Relaxed structures: P-3m1 BaMg2Sb2(10-11) on Cmc21 Si2N2O(010)

2 cells of BaMg2Sb2(10-11) on 2 of Si2N2O(010), with [1-210] along [001]; the film is strained by +1.5% and −2.9% in the plane and +0.5% along its normal. The learned potential PET-MAD placed the film on the substrate, for up to three pairs of terminations. DFT then relaxed up to 6 Å on each side of the interface, with the rest of the substrate held and the rest of the film rigid, and the same atoms of each slab alone.

The interface (12 Ba, 24 Mg, 56 N, 28 O, 24 Sb and 56 Si atoms), relaxed in r2SCAN+rVV10:
200
Lattice="4.8488 0 0 0 17.7486 0 0 0 53.76" pbc="T T F"
N 3.146 2.575 7.323
O 0.42 4.437 7.308
N 3.148 6.303 7.319
N 3.146 11.449 7.323
O 0.42 13.311 7.308
N 3.148 15.178 7.319
Si 4.65 2.983 7.679
Si 4.651 5.891 7.679
Si 4.65 11.858 7.679
Si 4.651 14.765 7.679
O 2.526 0.001 8.216
O 2.526 8.875 8.216
Si 2.441 1.605 8.487
Si 2.442 7.27 8.485
Si 2.441 10.48 8.487
Si 2.442 16.144 8.485
N 0.771 2.058 8.703
N 0.772 6.817 8.701
N 0.771 10.932 8.703
N 0.772 15.691 8.701
N 3.169 1.896 10.07
N 3.17 6.978 10.07
N 3.169 10.77 10.07
N 3.17 15.852 10.07
Si 4.847 1.571 10.199
Si 4.848 7.303 10.196
Si 4.847 10.445 10.199
Si 4.848 16.177 10.196
O 0.305 0 10.44
O 0.305 8.874 10.44
O 2.665 4.436 10.941
O 2.665 13.311 10.941
Si 2.427 2.857 11.284
Si 2.427 6.016 11.284
Si 2.427 11.732 11.284
Si 2.427 14.89 11.284
N 0.75 2.496 11.441
N 0.751 6.38 11.441
N 0.75 11.37 11.441
N 0.751 15.254 11.441
N 3.174 2.507 12.802
N 3.174 6.367 12.802
N 3.174 11.381 12.802
N 3.174 15.242 12.802
Si 4.848 2.869 12.949
Si 4.848 6.005 12.949
Si 4.848 11.743 12.949
Si 4.848 14.879 12.949
O 0.255 4.437 13.29
O 0.255 13.311 13.29
O 2.679 0 13.693
O 2.679 8.874 13.693
Si 2.423 1.568 14.034
Si 2.423 7.306 14.034
Si 2.423 10.442 14.034
Si 2.423 16.181 14.034
N 0.749 1.93 14.181
N 0.749 6.944 14.181
N 0.749 10.805 14.181
N 0.749 15.818 14.181
N 3.174 1.93 15.546
N 3.174 6.944 15.546
N 3.174 10.805 15.546
N 3.174 15.818 15.546
Si 4.848 1.568 15.694
Si 4.848 7.306 15.694
Si 4.848 10.442 15.694
Si 4.848 16.181 15.694
O 0.255 0 16.034
O 0.255 8.874 16.034
O 2.679 4.437 16.438
O 2.679 13.311 16.438
Si 2.423 2.869 16.778
Si 2.423 6.005 16.778
Si 2.423 11.743 16.778
Si 2.423 14.879 16.778
N 0.749 2.507 16.926
N 0.749 6.367 16.926
N 0.749 11.381 16.926
N 0.749 15.242 16.926
N 3.174 2.507 18.291
N 3.174 6.367 18.291
N 3.174 11.381 18.291
N 3.174 15.242 18.291
Si 4.848 2.869 18.438
Si 4.848 6.005 18.438
Si 4.848 11.743 18.438
Si 4.848 14.879 18.438
O 0.255 4.437 18.779
O 0.255 13.311 18.779
O 2.679 0 19.183
O 2.679 8.874 19.183
Si 2.423 1.568 19.523
Si 2.423 7.306 19.523
Si 2.423 10.442 19.523
Si 2.423 16.181 19.523
N 0.749 1.93 19.671
N 0.749 6.944 19.671
N 0.749 10.805 19.671
N 0.749 15.818 19.671
N 3.155 1.916 21.05
N 3.186 10.796 21.041
N 3.187 15.829 21.044
N 3.15 6.963 21.056
Si 4.836 1.57 21.174
Si 4.834 7.303 21.179
Si 0.016 10.446 21.183
Si 0.018 16.178 21.188
O 0.27 0.004 21.547
O 0.267 8.873 21.555
O 2.705 4.44 21.909
O 2.768 13.317 21.962
Si 2.395 2.886 22.265
Si 2.387 5.991 22.275
Si 2.464 11.755 22.274
Si 2.465 14.882 22.287
N 0.703 2.591 22.352
N 0.694 6.285 22.365
N 0.772 11.454 22.362
N 0.775 15.191 22.383
N 3.117 2.541 23.81
N 3.103 6.317 23.829
N 3.238 11.383 23.803
N 3.233 15.238 23.816
Si 4.816 2.832 23.893
Si 4.804 6.035 23.911
Si 0.075 11.737 23.913
Si 0.079 14.941 23.948
O 0.23 4.434 24.342
O 0.342 13.329 24.357
O 2.887 0.019 24.794
O 2.839 8.827 24.782
N 0.655 1.79 25.021
N 0.633 7.106 25.02
N 0.814 10.726 25.047
Si 2.328 1.615 25.069
Si 2.314 7.222 25.107
Si 2.466 10.466 25.069
N 0.804 15.98 25.071
Si 2.47 16.148 25.088
Mg 4.762 8.935 25.524
Mg 4.734 0.02 25.738
Ba 1.078 13.084 27.012
Ba 0.318 4.244 27.061
Sb 2.914 1.796 27.541
Sb 3.327 10.577 27.515
Sb 3.5 15.599 27.485
Sb 2.668 6.73 27.617
Mg 0.053 8.309 28.533
Mg 1.492 17.265 28.527
Mg 1.997 2.521 30.127
Mg 4.153 11.393 30.11
Sb 4.426 3.859 30.813
Sb 1.741 12.735 30.8
Ba 1.997 6.283 31.03
Ba 4.183 15.17 30.976
Sb 4.306 8.817 31.308
Sb 1.881 17.691 31.308
Mg 4.304 1.315 32.141
Mg 1.88 10.189 32.141
Mg 4.308 4.275 33.665
Mg 1.883 13.15 33.665
Sb 1.882 5.646 34.497
Sb 4.306 14.52 34.497
Ba 4.305 8.139 34.755
Ba 1.881 17.014 34.755
Sb 4.306 1.761 35.015
Sb 1.881 10.635 35.015
Mg 1.88 3.133 35.849
Mg 4.304 12.007 35.849
Mg 1.883 6.093 37.373
Mg 4.308 14.967 37.373
Sb 4.306 7.464 38.204
Sb 1.882 16.338 38.204
Ba 4.305 1.083 38.463
Ba 1.881 9.957 38.463
Sb 1.881 3.578 38.723
Sb 4.306 12.453 38.723
Mg 4.304 4.951 39.556
Mg 1.88 13.825 39.556
Mg 4.308 7.911 41.08
Mg 1.883 16.785 41.08
Sb 4.306 0.408 41.912
Sb 1.882 9.282 41.912
Ba 1.881 2.901 42.17
Ba 4.305 11.775 42.17
Sb 4.306 5.391 42.459
Sb 1.882 14.266 42.459
Mg 1.883 6.774 43.267
Mg 4.308 15.648 43.267
Mg 4.315 0.936 44.734
Mg 1.891 9.81 44.734
Sb 1.889 2.277 45.616
Sb 4.314 11.152 45.616
Ba 4.313 4.697 45.913
Ba 1.889 13.572 45.913
Sb 1.89 7.209 46.146
Sb 4.314 16.083 46.146
Mg 4.314 8.569 46.5
Mg 1.889 17.444 46.5

The strained slab of P-3m1 BaMg2Sb2(10-11) alone (12 Ba, 24 Mg and 24 Sb atoms), relaxed in r2SCAN+rVV10:
60
Lattice="4.8488 0 0 0 17.7486 0 0 0 33.6" pbc="T T F"
Mg 4.31 0.621 6.931
Mg 1.885 9.496 6.931
Sb 1.885 1.986 7.24
Sb 4.31 10.86 7.24
Ba 4.31 4.479 7.506
Ba 1.885 13.353 7.506
Sb 1.885 6.902 7.781
Sb 4.31 15.777 7.781
Mg 4.31 8.243 8.669
Mg 1.885 17.117 8.669
Mg 1.885 2.424 10.133
Mg 4.309 11.299 10.133
Sb 4.309 3.796 10.951
Sb 1.885 12.671 10.951
Ba 1.885 6.289 11.243
Ba 4.309 15.163 11.243
Sb 4.309 8.777 11.492
Sb 1.884 17.651 11.492
Mg 4.307 1.275 12.326
Mg 1.883 10.149 12.326
Mg 4.311 4.235 13.85
Mg 1.886 13.11 13.85
Sb 1.885 5.606 14.681
Sb 4.309 14.481 14.681
Ba 4.308 8.1 14.94
Ba 1.884 16.974 14.94
Sb 4.309 1.721 15.2
Sb 1.884 10.595 15.2
Mg 1.883 3.093 16.033
Mg 4.307 11.967 16.033
Mg 1.886 6.053 17.557
Mg 4.311 14.928 17.557
Sb 4.309 7.424 18.389
Sb 1.885 16.298 18.389
Ba 4.308 1.043 18.647
Ba 1.884 9.917 18.647
Sb 1.884 3.538 18.907
Sb 4.309 12.413 18.907
Mg 4.307 4.911 19.74
Mg 1.883 13.785 19.74
Mg 4.311 7.871 21.265
Mg 1.886 16.745 21.265
Sb 4.309 0.368 22.096
Sb 1.885 9.242 22.096
Ba 1.884 2.861 22.355
Ba 4.308 11.735 22.355
Sb 4.309 5.352 22.643
Sb 1.885 14.226 22.643
Mg 1.886 6.734 23.451
Mg 4.311 15.608 23.451
Mg 4.318 0.896 24.918
Mg 1.893 9.77 24.918
Sb 1.892 2.237 25.801
Sb 4.316 11.112 25.801
Ba 4.316 4.658 26.097
Ba 1.891 13.532 26.097
Sb 1.893 7.169 26.33
Sb 4.317 16.044 26.33
Mg 4.317 8.53 26.685
Mg 1.892 17.404 26.685

The interface (12 Ba, 24 Mg, 56 N, 28 O, 24 Sb and 56 Si atoms), relaxed in r2SCAN+rVV10:
200
Lattice="4.8488 0 0 0 17.7486 0 0 0 53.76" pbc="T T F"
O 2.941 0.002 6.978
O 2.941 8.876 6.978
N 0.738 1.727 7.522
N 0.739 7.149 7.522
N 0.738 10.601 7.522
N 0.739 16.024 7.522
Si 2.285 7.535 7.649
Si 2.285 16.409 7.649
Si 2.283 1.341 7.652
Si 2.283 10.215 7.652
N 3.2 1.956 8.895
N 3.2 6.92 8.894
N 3.2 10.83 8.895
N 3.2 15.794 8.894
Si 0.031 1.547 9.03
Si 0.031 7.331 9.03
Si 0.031 10.421 9.03
Si 0.031 16.205 9.03
O 0.117 0.002 9.59
O 0.117 8.876 9.59
O 2.716 4.438 9.783
O 2.716 13.313 9.783
Si 2.417 2.892 10.136
Si 2.416 5.984 10.136
Si 2.417 11.767 10.136
Si 2.416 14.858 10.136
N 0.75 2.534 10.263
N 0.75 6.344 10.264
N 0.75 11.408 10.263
N 0.75 15.218 10.264
N 3.174 2.513 11.634
N 3.175 6.363 11.633
N 3.174 11.387 11.634
N 3.175 15.237 11.633
Si 0 2.872 11.777
Si 0 6.002 11.778
Si 0 11.747 11.777
Si 0 14.876 11.778
O 0.246 4.437 12.134
O 0.246 13.312 12.134
O 2.679 0 12.519
O 2.679 8.874 12.519
Si 2.423 1.568 12.859
Si 2.423 7.306 12.859
Si 2.423 10.442 12.859
Si 2.423 16.181 12.859
N 0.749 1.93 13.007
N 0.749 6.944 13.007
N 0.749 10.805 13.007
N 0.749 15.818 13.007
N 3.174 1.93 14.372
N 3.174 6.944 14.372
N 3.174 10.805 14.372
N 3.174 15.818 14.372
Si 4.848 1.568 14.519
Si 4.848 7.306 14.519
Si 4.848 10.442 14.519
Si 4.848 16.181 14.519
O 0.255 0 14.86
O 0.255 8.874 14.86
O 2.679 4.437 15.263
O 2.679 13.311 15.263
Si 2.423 2.869 15.604
Si 2.423 6.005 15.604
Si 2.423 11.743 15.604
Si 2.423 14.879 15.604
N 0.749 2.507 15.751
N 0.749 6.367 15.751
N 0.749 11.381 15.751
N 0.749 15.242 15.751
N 3.174 2.507 17.116
N 3.174 6.367 17.116
N 3.174 11.381 17.116
N 3.174 15.242 17.116
Si 4.848 2.869 17.264
Si 4.848 6.005 17.264
Si 4.848 11.743 17.264
Si 4.848 14.879 17.264
O 0.255 4.437 17.604
O 0.255 13.311 17.604
O 2.679 0 18.008
O 2.679 8.874 18.008
Si 2.423 1.568 18.348
Si 2.423 7.306 18.348
Si 2.423 10.442 18.348
Si 2.423 16.181 18.348
N 0.749 1.93 18.496
N 0.749 6.944 18.496
N 0.749 10.805 18.496
N 0.749 15.818 18.496
N 3.174 1.93 19.861
N 3.174 6.944 19.861
N 3.174 10.805 19.861
N 3.174 15.818 19.861
Si 4.848 1.568 20.009
Si 4.848 7.306 20.009
Si 4.848 10.442 20.009
Si 4.848 16.181 20.009
O 0.25 0 20.348
O 0.252 8.875 20.344
O 2.673 4.443 20.737
O 2.664 13.308 20.744
Si 2.429 2.877 21.085
Si 2.428 6.008 21.096
Si 2.415 11.741 21.094
Si 2.424 14.877 21.092
N 0.757 2.509 21.233
N 0.74 11.375 21.248
N 0.751 15.247 21.246
N 0.755 6.38 21.251
N 3.184 2.524 22.598
N 3.178 6.352 22.615
N 3.148 11.392 22.622
N 3.17 15.223 22.613
Si 0.003 2.875 22.734
Si 4.82 11.74 22.747
Si 4.841 14.877 22.747
Si 4.848 6.005 22.754
O 2.36 -0.001 23.139
O 0.219 4.438 23.083
O 0.193 13.307 23.087
O 2.337 8.862 23.159
Si 2.418 1.509 23.767
Si 2.405 7.356 23.794
Si 2.361 10.368 23.789
Si 2.396 16.247 23.779
N 0.798 2.075 24.013
N 0.748 10.964 24.049
N 0.788 6.779 24.06
N 0.788 15.642 24.051
N 3.193 1.566 25.269
N 3.18 7.295 25.297
N 3.114 10.435 25.301
N 3.166 16.179 25.282
Si 0.002 1.521 25.432
Si 4.84 7.348 25.488
Si 4.779 10.435 25.495
Si 4.829 16.184 25.498
O 0.597 8.899 25.568
O 0.628 17.73 25.561
Ba 2.7 13.332 26.058
Ba 2.998 4.489 26.366
Mg 2.43 0.007 26.511
Mg 2.361 8.846 26.536
Sb 0.693 2.389 27.713
Sb 0.45 11.342 27.84
Sb 0.484 15.287 27.849
Sb 0.684 6.599 27.855
Mg 0.469 0.007 29
Mg 4.625 8.924 29.067
Mg 3.487 11.643 30.285
Mg 1.08 2.788 30.529
Sb 3.506 4.06 31.18
Sb 1.087 12.906 31.199
Ba 3.469 15.316 31.217
Ba 1.12 6.444 31.397
Sb 1.1 0.156 31.664
Sb 3.524 9.031 31.664
Mg 3.523 1.529 32.498
Mg 1.098 10.403 32.498
Mg 3.526 4.489 34.022
Mg 1.102 13.363 34.022
Sb 1.101 5.86 34.853
Sb 3.525 14.734 34.853
Ba 3.524 8.353 35.112
Ba 1.1 17.227 35.112
Sb 3.524 1.974 35.372
Sb 1.1 10.848 35.372
Mg 1.098 3.346 36.205
Mg 3.523 12.221 36.205
Mg 1.102 6.307 37.729
Mg 3.526 15.181 37.729
Sb 3.525 7.678 38.56
Sb 1.101 16.552 38.56
Ba 3.524 1.297 38.819
Ba 1.1 10.171 38.819
Sb 1.1 3.792 39.079
Sb 3.524 12.666 39.079
Mg 3.523 5.164 39.912
Mg 1.098 14.038 39.912
Mg 3.526 8.124 41.436
Mg 1.102 16.999 41.436
Sb 3.525 0.621 42.268
Sb 1.101 9.495 42.268
Ba 1.1 3.114 42.526
Ba 3.524 11.989 42.526
Sb 3.525 5.605 42.815
Sb 1.101 14.479 42.815
Mg 1.102 6.987 43.623
Mg 3.526 15.861 43.623
Mg 3.534 1.149 45.09
Mg 1.109 10.024 45.09
Sb 1.108 2.491 45.973
Sb 3.532 11.365 45.973
Ba 3.531 4.911 46.269
Ba 1.107 13.785 46.269
Sb 1.109 7.423 46.502
Sb 3.533 16.297 46.502
Mg 3.533 8.783 46.857
Mg 1.108 17.657 46.857
